Relaxed structures from a DFT study of an N vacancy near the interface of Si3N4 on the polar faces of Al0.25Ga0.75N

They can include metastable forms and reference structures, such as a clean host or a free molecule. Learned potentials proposed many of the starting structures, and made any amorphous part.

A reaction's end (Al20Ga55H22N145Si50, charge +2), relaxed in r2SCAN:
292
Lattice="11.4786 0 0 -0.4415 11.4701 0 -0.3003 -0.2072 23.7841" pbc="T T T"
H 7.273 10.32 0.023
N 10.193 1.197 0.478
N 0.037 6.627 0.545
N 9.171 4.402 0.681
N 6.987 1.978 0.79
N 3.828 2.712 0.833
N 0.746 3.517 0.839
N 6.084 5.025 0.765
N 2.12 8.896 0.839
N 10.557 9.675 0.826
N 4.3 11.078 0.777
N 8.299 7.367 0.925
N 5.238 8.041 0.907
N 1.631 0.412 0.962
N 3.096 5.801 0.963
N 7.465 10.421 1.01
Ga 8.742 2.49 1.224
Al 0.398 1.676 1.346
Ga 10.135 7.85 1.317
Al 9.246 10.967 1.304
Ga 6.529 0.274 1.411
Ga 3.359 0.891 1.426
Ga 5.682 3.187 1.382
Ga 2.572 4.088 1.445
Ga 10.947 4.865 1.386
Ga 7.829 5.563 1.43
Al 4.763 6.267 1.438
Ga 1.786 7.047 1.357
Al 0.834 10.182 1.406
Ga 6.979 8.632 1.529
Ga 3.897 9.33 1.484
N 9.226 10.927 3.239
N 0.351 1.746 3.273
N 8.787 2.503 3.251
N 10.961 4.833 3.309
N 10.095 7.832 3.305
N 0.85 10.068 3.331
N 6.523 0.198 3.369
N 3.487 0.947 3.383
N 5.655 3.313 3.35
N 2.571 4.048 3.401
N 7.819 5.535 3.365
N 4.822 6.325 3.369
N 1.732 7.109 3.374
N 3.889 9.316 3.418
N 6.941 8.609 3.451
Ga 1.681 0.441 3.899
Ga 10.093 1.235 3.932
Ga 6.991 2.007 3.909
Ga 0.805 3.506 3.949
Ga 9.197 4.272 3.928
Al 3.041 5.82 3.899
Ga 8.31 7.328 3.937
Ga 10.541 9.644 3.909
Ga 3.899 2.746 3.971
Al 6.077 5.045 3.955
Ga -0.027 6.59 3.95
Al 5.206 8.073 3.998
Al 2.134 8.853 3.985
Ga 7.45 10.432 3.953
Ga 4.34 11.138 4.02
N 6.095 5.032 5.848
N 2.993 5.837 5.841
N 1.687 0.444 5.893
N 10.096 1.208 5.9
N 6.983 1.949 5.894
N 3.889 2.743 5.922
N 0.773 3.53 5.915
N 9.247 4.286 5.892
N -0.031 6.537 5.945
N 8.315 7.341 5.914
N 5.184 8.125 5.888
N 2.156 8.85 5.899
N 10.528 9.617 5.918
N 7.426 10.449 5.922
N 4.369 11.123 5.981
Ga 10.098 7.82 6.356
Al 6.544 0.209 6.52
Ga 3.455 0.958 6.543
Ga 0.385 1.726 6.544
Ga 8.752 2.483 6.491
Ga 5.661 3.245 6.515
Ga 2.568 4.042 6.505
Al 10.976 4.769 6.496
Ga 7.857 5.522 6.461
Ga 4.768 6.312 6.497
Al 1.73 7.093 6.465
Ga 6.959 8.649 6.473
Al 3.889 9.367 6.511
Ga 0.833 10.138 6.538
Ga 9.205 10.906 6.537
H 10.039 7.643 8.339
N 6.546 0.207 8.431
N 8.746 2.503 8.441
N 10.983 4.769 8.4
N 7.816 5.528 8.408
N 1.719 7.11 8.365
N 6.947 8.634 8.43
N 3.913 9.332 8.407
N 3.438 1.005 8.514
N 0.416 1.69 8.528
N 5.629 3.277 8.479
N 2.609 4.007 8.476
N 4.827 6.317 8.465
N 0.849 10.194 8.533
N 9.216 10.901 8.506
Ga 9.19 4.297 9.03
Al 6.083 5.011 9.046
Ga 0.071 6.471 9.04
Ga 8.143 7.291 9.027
Al 5.199 8.093 9.024
Ga 10.073 1.281 9.115
Ga 6.97 1.994 9.093
Al 3.904 2.759 9.099
Ga 0.859 3.492 9.14
Ga 3.041 5.802 9.089
Ga 2.165 8.862 9.135
Ga 7.422 10.416 9.109
Ga 4.317 11.137 9.067
Al 1.76 0.488 9.171
Ga 10.652 10.057 9.386
N 9.194 4.322 10.942
N 6.133 5.011 10.934
N -0.029 6.666 10.912
N 8.37 7.399 10.881
N 5.218 8.093 10.904
N 3.904 2.775 10.996
N 2.961 5.851 11.027
N 4.265 11.056 11.003
N 1.686 0.458 11.084
N 10.063 1.302 11.054
N 7.038 1.99 11.059
N 0.816 3.503 11.13
N 2.185 8.818 11.086
N 7.434 10.422 11.058
N 10.566 9.797 11.272
Ga 10.96 4.864 11.54
Ga 6.456 0.183 11.604
Al 8.778 2.59 11.586
Ga 5.668 3.235 11.645
Ga 7.861 5.618 11.59
Ga 4.785 6.279 11.563
Ga 10.104 7.921 11.606
Ga 6.98 8.613 11.569
Al 3.942 9.277 11.619
Ga 3.479 0.982 11.718
Al 0.351 1.711 11.663
Al 1.68 7.085 11.682
Ga 2.609 4.063 11.795
Ga 9.093 11.069 11.841
Ga 0.996 10.141 11.935
H 0.223 1.478 13.231
H 3.659 1.113 13.286
N 6.099 0.033 13.43
N 8.949 2.956 13.383
N 10.801 5.214 13.445
N 5.013 6.116 13.449
N 6.985 8.279 13.434
N 8.086 5.782 13.485
N 1.391 7.168 13.536
N 9.995 7.828 13.481
N 4.064 8.702 13.551
N 5.58 3.151 13.726
N 2.955 4.29 13.655
N 9.032 0.002 13.815
N 1.585 9.843 13.825
H 6.552 3.406 13.943
H -0.01 4.545 13.875
Si 9.155 4.576 13.939
Si 8.399 7.427 14.012
Si 5.492 7.623 14.048
H 4.266 9.632 13.959
Si -0.21 6.853 14.124
Si 4.557 4.665 14.22
H 0.449 2.652 14.302
Si 2.391 8.347 14.325
H 9.333 10.985 14.383
Si 5.62 1.362 14.477
Si 6.959 11.198 14.499
Si 8.847 1.744 14.582
N 0.551 3.407 14.99
Si 2.175 3.908 15.123
Si 0.897 10.616 15.122
N 7.274 1.399 15.156
N 1.526 0.817 15.377
N 10.669 10.656 15.531
N 9.208 4.33 15.601
N 3.376 2.748 15.701
N 8.467 7.867 15.709
N 4.664 0.476 15.772
N 10.106 1.848 15.769
N 5.692 7.664 15.752
N 6.59 10.182 15.788
N 4.71 4.846 15.945
N -0.384 6.801 15.865
Si 10.625 3.469 16.032
N 2.81 8.05 16.001
Si -0.097 0.814 16.149
Si 3.025 1.189 16.146
H 9.034 5.112 16.22
N 1.95 5.265 16.24
Si 7.038 8.596 16.304
N 1.281 10.021 16.748
Si 4.541 3.354 16.846
Si 9.804 7.59 16.756
Si 4.373 7.933 16.751
Si 5.269 10.87 16.789
H 6.44 2.089 16.946
Si 0.502 5.759 17.01
Si 3.44 5.403 17.056
Si -0.371 10.2 17.156
N 4.242 9.581 17.382
N 11.079 4.217 17.47
Si 2.507 9.17 17.46
N 5.698 2.377 17.588
H 6.81 6.046 17.692
N 2.593 1.36 17.789
N 10.294 8.92 17.795
N -0.144 0.318 17.864
N 9.397 6.434 17.939
N 6.851 0.125 18.035
N 4.053 6.709 17.953
N 7.082 8.771 18.011
N 3.487 4.011 18.052
H 2.043 0.62 18.198
N 0.604 6.755 18.442
H 8.734 2.145 18.53
Si 7.926 5.992 18.651
Si 7.37 10.364 18.742
Si 2.669 2.739 18.796
Si 10.063 3.889 18.913
Si 5.912 1.281 19.018
N 9.646 2.209 18.977
N 8.356 4.43 19.199
Si 10.566 6.514 19.227
N 2.106 8.853 19.192
Si 10.358 0.686 19.279
N 8.977 10.674 19.363
Si 10.107 9.298 19.503
Si 6.5 8.126 19.576
Si 4.272 6.281 19.68
N 4.977 -0.064 19.814
N 1.296 3.03 19.827
Si 1.604 7.271 19.797
N 10.931 4.982 19.936
N 3.813 2.304 19.978
N 5.423 4.906 20.023
N 2.562 5.862 20.13
N 7.497 6.862 20.104
N 4.891 7.926 20.127
N 6.401 2.479 20.238
N 9.897 7.771 20.174
N 6.639 9.754 20.178
Si 7.109 4.048 20.295
N 2.14 0.321 20.363
Si 1.715 10.066 20.438
Si 1.127 4.657 20.472
N -0.03 9.889 20.456
Si 4.893 3.373 20.614
Si 3.772 0.743 20.651
Si 4.779 9.735 20.661
Si 1.125 1.596 20.908
N 10.985 0.936 20.999
H -0.39 10.702 20.973
Si 8.691 7.375 21.326
N 0.703 7.371 21.42
H 0.161 8.235 21.378
N 3.134 9.876 21.535
Si 7.258 10.092 21.776
N 8.364 0.282 22.014
N 7.344 4.325 22.037
N 0.775 4.829 22.189
N 9.544 6.03 22.222
N 8.204 8.744 22.19
H 7.554 0.837 22.315
N 4.068 0.942 22.332
N 4.502 3.65 22.271
N 5.529 10.145 22.269
Si 9.803 1.256 22.363
N 1.662 2.292 22.4
N 10.103 3.035 22.381
H 5.466 6.15 22.399
Si -0.166 6.241 22.494
Si 8.954 4.405 22.684
Si 5.759 4.756 22.79
Si 4.046 10.827 22.806
Si 3.418 2.413 22.893
Si 0.366 3.348 22.894
H 1.894 8.673 23.601
H 10.202 9.443 23.584
H 7.945 7.325 23.696
H 4.968 7.895 23.669

A reaction's end (Al20Ga55H22N145Si50, charge +2), relaxed in r2SCAN:
292
Lattice="11.4786 0 0 -0.4415 11.4701 0 -0.3003 -0.2072 23.7841" pbc="T T T"
H 7.256 10.32 0.019
N 10.188 1.193 0.472
N 0.032 6.623 0.547
N 9.167 4.399 0.681
N 6.979 1.974 0.785
N 3.823 2.709 0.832
N 0.741 3.513 0.839
N 6.077 5.023 0.763
N 2.114 8.89 0.839
N 10.551 9.671 0.821
N 4.295 11.075 0.776
N 8.292 7.365 0.92
N 5.231 8.038 0.901
N 1.627 0.407 0.952
N 3.088 5.8 0.969
N 7.457 10.419 1.005
Ga 8.735 2.483 1.217
Al 0.393 1.669 1.339
Ga 10.129 7.847 1.313
Al 9.238 10.963 1.297
Ga 6.522 0.272 1.411
Ga 3.353 0.888 1.423
Ga 5.677 3.184 1.38
Ga 2.568 4.083 1.442
Ga 10.942 4.862 1.387
Ga 7.821 5.561 1.424
Al 4.757 6.265 1.437
Ga 1.778 7.044 1.36
Al 0.828 10.178 1.4
Ga 6.971 8.63 1.524
Ga 3.892 9.327 1.48
N 8.777 2.492 3.24
N 9.217 10.921 3.232
N 0.344 1.736 3.263
N 5.649 3.308 3.348
N 10.953 4.828 3.314
N 10.087 7.826 3.301
N 0.843 10.062 3.324
N 6.515 0.192 3.367
N 3.479 0.941 3.38
N 2.567 4.041 3.397
N 7.808 5.531 3.356
N 4.815 6.321 3.366
N 1.72 7.103 3.384
N 6.931 8.605 3.444
N 3.882 9.31 3.414
Ga 1.674 0.433 3.897
Ga 10.085 1.228 3.926
Ga 6.982 1.999 3.907
Ga 0.803 3.492 3.933
Ga 9.177 4.261 3.911
Al 3.036 5.812 3.893
Ga -0.042 6.588 3.948
Ga 8.301 7.324 3.93
Ga 10.533 9.639 3.904
Ga 3.893 2.739 3.97
Al 6.068 5.041 3.953
Al 5.198 8.068 3.998
Al 2.128 8.852 3.979
Ga 7.441 10.426 3.95
Ga 4.333 11.132 4.02
N 6.084 5.026 5.846
N 2.992 5.827 5.836
N 1.682 0.434 5.889
N 10.088 1.204 5.893
N 6.969 1.939 5.89
N 3.881 2.736 5.92
N 0.777 3.504 5.895
N 9.219 4.266 5.867
N 8.294 7.334 5.895
N 5.173 8.118 5.888
N 2.153 8.847 5.892
N 10.521 9.62 5.902
N 7.416 10.441 5.918
N -0.041 6.517 5.972
N 4.36 11.115 5.981
Al 10.951 4.7 6.443
Al 1.753 7.092 6.446
Ga 10.048 7.851 6.408
Al 6.535 0.2 6.52
Ga 3.447 0.951 6.545
Ga 0.38 1.71 6.544
Ga 8.736 2.468 6.488
Ga 5.653 3.239 6.516
Ga 2.563 4.035 6.503
Ga 7.845 5.517 6.459
Ga 4.763 6.305 6.505
Ga 6.947 8.641 6.476
Al 3.883 9.361 6.516
Ga 0.825 10.13 6.538
Ga 9.196 10.904 6.531
N 6.537 0.197 8.43
N 8.737 2.488 8.436
N 10.95 4.763 8.351
N 7.8 5.525 8.403
Ga -0.277 6.675 8.356
N 1.638 7.103 8.365
N 6.957 8.615 8.431
N 3.902 9.316 8.413
N 3.43 1.003 8.514
N 0.411 1.702 8.525
N 5.621 3.275 8.479
N 2.597 4.01 8.471
N 4.791 6.312 8.472
N 0.85 10.197 8.531
N 9.213 10.894 8.499
Ga 9.177 4.29 9.013
Al 6.07 5.016 9.044
Ga 8.222 7.293 9.001
Al 5.203 8.081 9.026
Ga 10.074 1.269 9.11
Ga 6.962 1.988 9.091
Al 3.895 2.76 9.097
Ga 0.838 3.53 9.12
Ga 2.975 5.811 9.094
Ga 2.145 8.845 9.137
Ga 7.419 10.405 9.101
Ga 4.307 11.129 9.067
Al 1.747 0.49 9.17
Ga 10.637 9.984 9.348
H 0.415 6.817 10.15
N 9.21 4.325 10.929
N 6.145 5.009 10.933
N 8.395 7.4 10.877
N 5.228 8.092 10.908
N 10.068 1.304 11.049
N 3.909 2.775 10.994
N 2.97 5.852 11.04
N 4.269 11.056 11.004
N 1.692 0.457 11.084
N 7.043 1.989 11.056
N 0.825 3.503 11.113
N 0.033 6.678 11.082
N 2.194 8.805 11.101
N 7.439 10.42 11.053
N 10.575 9.801 11.26
Ga 10.978 4.848 11.526
Ga 6.463 0.182 11.602
Al 8.786 2.592 11.579
Ga 5.674 3.235 11.642
Ga 7.877 5.621 11.58
Ga 4.802 6.275 11.559
Ga 10.106 7.95 11.629
Ga 6.994 8.607 11.563
Al 3.953 9.279 11.621
Ga 3.484 0.981 11.717
Al 0.357 1.712 11.653
Ga 2.616 4.057 11.793
Al 1.764 7.086 11.797
Ga 9.1 11.072 11.827
Ga 1.003 10.142 11.932
H 0.234 1.5 13.224
H 3.668 1.119 13.285
N 6.104 0.033 13.429
N 8.958 2.961 13.377
N 10.815 5.219 13.439
N 5.018 6.12 13.45
N 6.995 8.28 13.434
N 8.099 5.787 13.478
N 10.009 7.833 13.499
N 1.422 7.169 13.612
N 4.074 8.709 13.563
N 5.583 3.154 13.724
N 2.957 4.294 13.656
N 9.038 0.007 13.809
N 1.596 9.852 13.833
H 6.555 3.409 13.94
H 0 4.548 13.871
Si 9.167 4.58 13.933
Si 8.408 7.428 14.017
H 4.286 9.643 13.957
Si -0.197 6.854 14.143
Si 5.501 7.626 14.051
Si 4.561 4.669 14.22
H 0.456 2.659 14.305
Si 2.409 8.37 14.363
H 9.338 10.988 14.376
Si 5.625 1.363 14.474
Si 6.966 11.201 14.497
Si 8.854 1.748 14.575
N 0.556 3.413 14.994
Si 2.18 3.914 15.127
Si 0.902 10.624 15.126
N 7.28 1.404 15.151
N 1.528 0.825 15.379
N 10.675 10.659 15.535
N 9.214 4.335 15.595
N 3.381 2.753 15.702
N 8.472 7.866 15.714
N 4.67 0.48 15.772
N 10.109 1.852 15.767
N 5.697 7.67 15.757
N 6.599 10.188 15.79
N 4.715 4.851 15.945
N -0.384 6.798 15.878
Si 10.628 3.473 16.033
N 2.821 8.061 16.031
Si 3.029 1.194 16.146
Si -0.096 0.818 16.151
H 9.037 5.116 16.213
N 1.956 5.269 16.248
Si 7.045 8.601 16.306
Si 4.546 3.358 16.846
Si 9.807 7.591 16.764
Si 4.388 7.942 16.769
N 1.29 10.031 16.755
Si 5.278 10.878 16.791
H 6.445 2.092 16.948
Si 0.506 5.759 17.019
Si 3.449 5.408 17.061
Si -0.364 10.204 17.16
N 4.255 9.591 17.396
N 11.08 4.218 17.474
Si 2.517 9.182 17.471
N 5.703 2.38 17.59
H 6.813 6.049 17.695
N 2.598 1.365 17.789
N 10.302 8.922 17.8
N -0.143 0.322 17.866
N 9.399 6.436 17.947
N 6.859 0.132 18.038
N 4.068 6.71 17.961
N 7.087 8.774 18.014
N 3.495 4.015 18.055
H 2.046 0.625 18.198
H 8.736 2.146 18.529
N 0.607 6.754 18.45
Si 7.928 5.994 18.655
Si 7.375 10.368 18.745
Si 2.673 2.743 18.796
Si 10.063 3.89 18.916
Si 5.916 1.284 19.02
N 9.645 2.21 18.98
N 8.357 4.431 19.202
Si 10.568 6.515 19.234
N 2.111 8.855 19.197
Si 10.36 0.689 19.281
N 8.981 10.675 19.365
Si 10.111 9.3 19.507
Si 6.503 8.129 19.579
Si 4.278 6.283 19.687
N 4.981 -0.062 19.816
N 1.3 3.032 19.827
Si 1.608 7.273 19.803
N 10.932 4.982 19.941
N 3.815 2.306 19.978
N 5.426 4.907 20.028
N 2.567 5.865 20.135
N 7.498 6.865 20.107
N 4.895 7.929 20.133
N 6.402 2.48 20.242
N 9.9 7.774 20.179
N 6.642 9.757 20.18
Si 7.11 4.05 20.298
N 2.142 0.323 20.362
Si 1.717 10.068 20.442
Si 1.129 4.658 20.474
N -0.027 9.89 20.462
Si 4.895 3.373 20.616
Si 3.774 0.745 20.65
Si 4.782 9.737 20.663
Si 1.126 1.598 20.907
N 10.986 0.938 20.998
H -0.387 10.704 20.977
Si 8.692 7.377 21.328
N 0.705 7.372 21.425
H 0.164 8.237 21.384
N 3.136 9.878 21.537
Si 7.26 10.095 21.778
N 8.363 0.285 22.009
N 7.343 4.327 22.04
N 0.776 4.83 22.192
N 9.544 6.031 22.224
N 8.206 8.747 22.191
H 7.552 0.841 22.308
N 4.069 0.943 22.332
N 4.499 3.651 22.271
N 5.53 10.148 22.27
Si 9.802 1.257 22.36
N 1.661 2.292 22.399
N 10.102 3.036 22.379
H 5.464 6.151 22.4
Si -0.166 6.241 22.496
Si 8.953 4.405 22.685
Si 5.756 4.756 22.788
Si 4.045 10.828 22.806
Si 3.416 2.413 22.892
Si 0.364 3.348 22.893
H 1.887 8.663 23.6
H 10.193 9.439 23.579
H 7.938 7.324 23.692
H 4.96 7.89 23.664

A reaction's end (Al20Ga55H22N145Si50, charge +2), relaxed in HSE06:
292
Lattice="11.4786 0 0 -0.4415 11.4701 0 -0.3003 -0.2072 23.7841" pbc="T T T"
H 7.302 10.316 0.025
N 10.196 1.197 0.478
N 0.035 6.627 0.539
N 9.172 4.403 0.678
N 6.99 1.977 0.812
N 3.829 2.711 0.83
N 0.748 3.517 0.836
N 6.085 5.024 0.762
N 2.119 8.897 0.849
N 10.559 9.675 0.838
N 4.303 11.073 0.77
N 8.303 7.368 0.929
N 5.241 8.04 0.916
N 1.633 0.411 0.978
N 3.096 5.802 0.987
N 7.47 10.418 1.014
Ga 8.745 2.49 1.227
Al 0.4 1.676 1.349
Ga 10.137 7.85 1.324
Al 9.25 10.969 1.313
Ga 6.533 0.269 1.411
Ga 3.365 0.89 1.425
Ga 5.682 3.189 1.382
Ga 2.573 4.084 1.448
Ga 10.949 4.865 1.38
Ga 7.828 5.564 1.428
Al 4.765 6.265 1.445
Ga 1.784 7.048 1.36
Al 0.835 10.183 1.421
Ga 6.982 8.63 1.536
Ga 3.898 9.328 1.487
N 9.227 10.927 3.247
N 0.352 1.748 3.276
N 8.791 2.504 3.253
N 10.962 4.834 3.305
N 10.096 7.831 3.313
N 0.852 10.067 3.342
N 6.525 0.195 3.37
N 3.492 0.947 3.383
N 5.657 3.313 3.352
N 2.571 4.045 3.403
N 7.821 5.535 3.364
N 4.827 6.325 3.374
N 1.73 7.109 3.377
N 3.891 9.316 3.421
N 6.943 8.609 3.456
Ga 1.686 0.443 3.897
Ga 10.095 1.236 3.934
Ga 6.993 2.006 3.905
Ga 0.804 3.508 3.949
Ga 9.199 4.272 3.929
Al 3.042 5.819 3.892
Ga 8.309 7.326 3.941
Ga 10.542 9.643 3.913
Ga 3.901 2.747 3.973
Al 6.08 5.043 3.958
Ga -0.025 6.587 3.954
Al 5.207 8.073 4.002
Al 2.138 8.85 3.989
Ga 7.449 10.432 3.957
Ga 4.343 11.138 4.023
N 2.995 5.835 5.84
N 1.69 0.445 5.893
N 10.097 1.208 5.902
N 6.985 1.949 5.893
N 3.89 2.742 5.923
N 0.774 3.53 5.915
N 9.248 4.286 5.893
N 6.098 5.031 5.851
N -0.031 6.537 5.947
N 8.316 7.341 5.918
N 5.187 8.123 5.891
N 2.158 8.848 5.902
N 10.529 9.617 5.921
N 7.428 10.448 5.925
N 4.37 11.122 5.984
Ga 10.1 7.82 6.35
Al 6.546 0.209 6.521
Ga 3.456 0.957 6.544
Ga 0.387 1.725 6.543
Ga 8.753 2.482 6.491
Ga 5.662 3.243 6.514
Ga 2.569 4.042 6.503
Al 10.977 4.768 6.498
Ga 7.859 5.522 6.463
Ga 4.769 6.311 6.494
Al 1.733 7.09 6.464
Ga 6.959 8.649 6.475
Al 3.892 9.365 6.511
Ga 0.834 10.138 6.537
Ga 9.207 10.906 6.54
H 10.041 7.657 8.345
N 6.548 0.207 8.434
N 8.746 2.503 8.441
N 10.983 4.767 8.402
N 7.816 5.526 8.409
N 1.721 7.107 8.366
N 6.946 8.634 8.432
N 3.913 9.331 8.408
N 3.44 1.003 8.514
N 0.415 1.688 8.527
N 5.63 3.275 8.478
N 2.609 4.007 8.474
N 4.829 6.315 8.463
N 0.849 10.193 8.531
N 9.217 10.901 8.51
Ga 9.19 4.295 9.03
Al 6.082 5.009 9.047
Ga 0.08 6.463 9.042
Ga 8.13 7.286 9.032
Al 5.198 8.092 9.023
Ga 10.072 1.282 9.113
Ga 6.97 1.994 9.092
Al 3.904 2.759 9.098
Ga 0.862 3.488 9.137
Ga 3.044 5.8 9.088
Ga 2.164 8.861 9.131
Ga 7.423 10.415 9.112
Ga 4.32 11.134 9.065
Al 1.761 0.487 9.167
Ga 10.655 10.062 9.389
N 9.195 4.32 10.943
N 6.132 5.007 10.935
N -0.03 6.662 10.912
N 8.368 7.396 10.883
N 5.218 8.088 10.905
N 3.904 2.773 10.995
N 2.96 5.849 11.027
N 4.267 11.051 11.002
N 1.685 0.453 11.078
N 10.063 1.3 11.052
N 7.037 1.988 11.057
N 0.818 3.503 11.123
N 2.182 8.816 11.083
N 7.434 10.42 11.062
N 10.564 9.795 11.272
Ga 10.961 4.859 11.54
Ga 6.456 0.181 11.607
Al 8.779 2.588 11.584
Ga 5.667 3.232 11.643
Ga 7.861 5.615 11.591
Ga 4.784 6.275 11.564
Ga 10.103 7.917 11.607
Ga 6.979 8.609 11.573
Al 3.939 9.27 11.613
Ga 3.479 0.977 11.709
Al 0.353 1.71 11.654
Al 1.678 7.084 11.682
Ga 2.609 4.061 11.793
Ga 9.092 11.071 11.842
Ga 0.994 10.138 11.934
H 0.235 1.48 13.223
H 3.653 1.111 13.283
N 6.102 0.047 13.434
N 8.949 2.954 13.38
N 10.804 5.209 13.446
N 6.981 8.267 13.436
N 8.088 5.776 13.484
N 5.015 6.104 13.45
N 1.383 7.172 13.536
N 9.989 7.818 13.48
N 4.061 8.692 13.549
N 5.574 3.145 13.731
N 2.95 4.291 13.656
N 9.03 0.01 13.819
N 1.583 9.842 13.825
H 6.543 3.403 13.948
H -0.012 4.542 13.881
Si 9.16 4.572 13.934
Si 8.395 7.417 14.014
Si 5.488 7.613 14.046
H 4.266 9.62 13.953
Si -0.215 6.849 14.123
Si 4.549 4.658 14.224
H 0.457 2.649 14.315
Si 2.388 8.348 14.323
H 9.328 10.995 14.388
Si 5.623 1.369 14.483
Si 6.957 11.209 14.504
Si 8.85 1.748 14.583
N 0.555 3.406 14.997
Si 2.176 3.915 15.129
Si 0.901 10.616 15.123
N 7.276 1.404 15.162
N 1.53 0.816 15.38
N 10.675 10.661 15.53
N 9.21 4.323 15.594
N 3.376 2.754 15.7
N 5.69 7.664 15.75
N 8.463 7.863 15.709
N 4.666 0.487 15.772
N 10.114 1.849 15.765
N 6.587 10.186 15.787
N 4.699 4.847 15.949
N -0.392 6.796 15.862
Si 10.627 3.469 16.03
N 2.809 8.051 16.001
Si -0.091 0.816 16.148
Si 3.028 1.195 16.147
H 9.032 5.101 16.215
N 1.943 5.266 16.248
Si 7.034 8.598 16.298
Si 4.373 7.937 16.749
N 1.28 10.022 16.747
Si 4.533 3.356 16.849
Si 9.801 7.588 16.754
Si 5.269 10.875 16.787
H 6.425 2.08 16.945
Si 0.489 5.759 17.01
Si 3.433 5.406 17.059
Si -0.371 10.203 17.154
N 4.238 9.584 17.371
N 11.071 4.224 17.469
Si 2.507 9.167 17.453
N 5.685 2.372 17.586
H 6.809 6.055 17.697
N 2.589 1.371 17.786
N 10.292 8.92 17.788
N -0.144 0.318 17.861
N 9.399 6.433 17.94
N 6.838 0.129 18.034
N 4.049 6.714 17.951
N 7.077 8.776 18.007
N 3.489 4.017 18.059
H 2.042 0.629 18.196
N 0.599 6.757 18.438
H 8.729 2.155 18.566
Si 7.928 5.998 18.653
Si 7.364 10.369 18.735
Si 2.673 2.74 18.801
Si 10.063 3.897 18.911
Si 5.897 1.288 19.017
N 9.655 2.217 18.975
N 8.357 4.436 19.203
Si 10.566 6.52 19.229
N 2.108 8.851 19.184
Si 10.362 0.69 19.277
N 8.974 10.679 19.352
Si 10.103 9.303 19.491
Si 6.498 8.129 19.571
Si 4.27 6.286 19.675
N 4.979 -0.063 19.813
N 1.303 3.037 19.83
Si 1.6 7.272 19.788
N 10.934 4.987 19.935
N 3.82 2.296 19.975
N 5.42 4.912 20.032
N 2.56 5.867 20.125
N 7.494 6.865 20.102
N 4.891 7.932 20.12
N 6.399 2.489 20.23
N 9.891 7.779 20.171
N 6.639 9.757 20.173
Si 7.103 4.061 20.295
N 2.137 0.324 20.355
N -0.028 9.893 20.438
Si 1.716 10.068 20.423
Si 1.128 4.665 20.47
Si 4.895 3.371 20.614
Si 3.77 0.734 20.653
Si 4.781 9.742 20.653
Si 1.127 1.602 20.904
N 10.988 0.937 20.998
H -0.386 10.704 20.955
Si 8.686 7.377 21.322
N 0.691 7.366 21.401
H 0.145 8.226 21.35
N 3.137 9.89 21.519
Si 7.259 10.09 21.771
N 8.373 0.275 22.02
N 7.343 4.328 22.036
N 0.773 4.83 22.187
N 9.54 6.031 22.218
N 8.195 8.74 22.189
H 7.562 0.835 22.301
N 4.063 0.94 22.333
N 4.503 3.644 22.27
N 5.529 10.148 22.259
Si 9.809 1.253 22.366
N 1.663 2.293 22.398
N 10.104 3.032 22.385
H 5.45 6.145 22.399
Si -0.173 6.238 22.485
Si 8.954 4.405 22.683
Si 5.756 4.753 22.785
Si 4.048 10.827 22.799
Si 3.417 2.412 22.889
Si 0.364 3.347 22.891
H 1.885 8.684 23.612
H 10.21 9.449 23.599
H 7.952 7.33 23.702
H 4.973 7.886 23.68
